Relaxed structures: ZnS0.5Te0.5/ZnTe on InP(001)

Each layer is strained to the substrate's lattice, and an alloy is one quasirandom cell.

Bulk ZnS0.5Te0.5, strained in its (001) plane (ZnS0.5Te0.5), relaxed in r2SCAN+rVV10:
{"group": "C2", "cell": {"a": 11.77, "b": 11.77, "c": 11.025, "beta": 90.0}, "sites": [["S", "4c", 0.1162, 0.1254, 0.6349], ["S", "4c", 0.1192, 0.1251, 0.1161], ["S", "4c", 0.1252, 0.8826, 0.8834], ["S", "4c", 0.1261, 0.3675, 0.8859], ["Te", "4c", 0.1256, 0.3701, 0.3677], ["Te", "4c", 0.126, 0.8799, 0.3665], ["Te", "4c", 0.1291, 0.6255, 0.1174], ["Te", "4c", 0.1324, 0.624, 0.6338], ["Zn", "2a", 0, 0.2472, 0], ["Zn", "2a", 0, 0.7725, 0], ["Zn", "2b", 0, 0.2306, 0.5], ["Zn", "2b", 0, 0.7488, 0.5], ["Zn", "4c", 0.0073, 0.01, 0.7674], ["Zn", "4c", 0.0119, 0.487, 0.7677], ["Zn", "4c", 0.2287, 0.2491, 0.7526], ["Zn", "4c", 0.2365, 0.0112, 0.5167], ["Zn", "4c", 0.2401, 0.9922, 0.0127], ["Zn", "4c", 0.2486, 0.2511, 0.2182]]}

A superlattice of the two layers (14 S, 34 Te and 48 Zn atoms), relaxed in r2SCAN:
96
Lattice="8.3226 0 0 0 8.3226 0 0 0 35.4529" pbc="T T T"
Zn 8.172 4.133 0.741
Zn 8.312 0.037 0.847
Zn 4.348 4.177 0.796
Zn 4.173 0.022 0.896
S 2.053 0.046 2.116
S 6.272 0.033 2.106
S 6.284 4.144 2.145
Te 2.069 4.159 2.155
Zn 6.374 6.274 3.316
Zn 6.268 2.06 3.4
Zn 2.066 1.93 3.545
Zn 1.936 6.446 3.464
S 4.223 2.018 4.698
S 8.273 2.035 4.706
S 8.268 6.316 4.723
Te 4.207 6.299 4.788
Zn 8.304 4.164 5.865
Zn 8.18 0.032 6.03
Zn 4.181 3.956 6.027
Zn 4.352 0.201 6.202
Te 2.049 0.056 7.525
S 6.316 0.087 7.513
Te 2.031 4.095 7.514
Te 6.295 4.134 7.536
Zn 6.265 6.457 8.838
Zn 6.406 1.929 9.01
Zn 2.099 6.233 9.01
Zn 1.878 2.066 9.189
Te 4.203 2.035 10.489
S 8.247 2.015 10.51
Te 4.235 6.301 10.509
Te 8.279 6.283 10.499
Zn 8.133 3.978 11.823
Zn 8.304 0.151 11.993
Zn 4.378 4.151 11.994
Zn 4.17 0.026 12.159
Te 2.035 4.121 13.24
S 2.018 0.063 13.306
S 6.302 0.053 13.317
S 6.316 4.109 13.324
Zn 6.421 6.262 14.479
Zn 6.268 2.058 14.626
Zn 1.889 6.393 14.566
Zn 2.06 1.957 14.722
S 4.189 2.044 15.883
S 8.295 2.056 15.923
Te 4.182 6.261 15.871
S 8.293 6.271 15.917
Zn 8.314 4.144 17.149
Zn 8.288 0.014 17.178
Zn 4.158 3.988 17.228
Zn 4.196 0.155 17.289
Te 2.055 0.018 18.79
Te 2.054 4.128 18.781
Te 6.256 4.131 18.789
Te 6.27 0.021 18.852
Zn 2.078 6.236 20.347
Zn 2.045 2.071 20.402
Zn 6.274 2.096 20.43
Zn 6.232 6.217 20.372
Te 0.004 2.081 22.028
Te 4.152 2.077 21.968
Te -0.001 6.234 21.956
Te 4.148 6.228 21.957
Zn 4.149 4.155 23.559
Zn 8.318 4.182 23.58
Zn 4.151 8.311 23.551
Zn 8.314 8.295 23.575
Te 2.077 4.155 25.155
Te 6.229 4.155 25.156
Te 2.077 8.307 25.155
Te 6.228 8.306 25.154
Zn 2.073 2.071 26.738
Zn 6.234 2.066 26.743
Zn 2.073 6.226 26.743
Zn 6.232 6.23 26.75
Te 4.149 2.074 28.333
Te 8.32 2.072 28.333
Te 4.149 6.226 28.331
Te 8.319 6.227 28.335
Zn 8.311 4.148 29.934
Zn 4.153 4.154 29.928
Zn 0.024 8.311 29.92
Zn 4.135 8.306 29.91
Te 2.077 4.162 31.525
Te 6.23 4.165 31.521
Te 2.086 8.312 31.536
Te 6.236 8.316 31.46
Zn 6.224 2.047 33.061
Zn 2.1 2.086 33.114
Zn 2.084 6.226 33.14
Zn 6.239 6.277 33.082
Te 8.3 2.056 34.636
Te 4.189 2.073 34.698
Te 4.189 6.279 34.707
Te 8.298 6.27 34.69
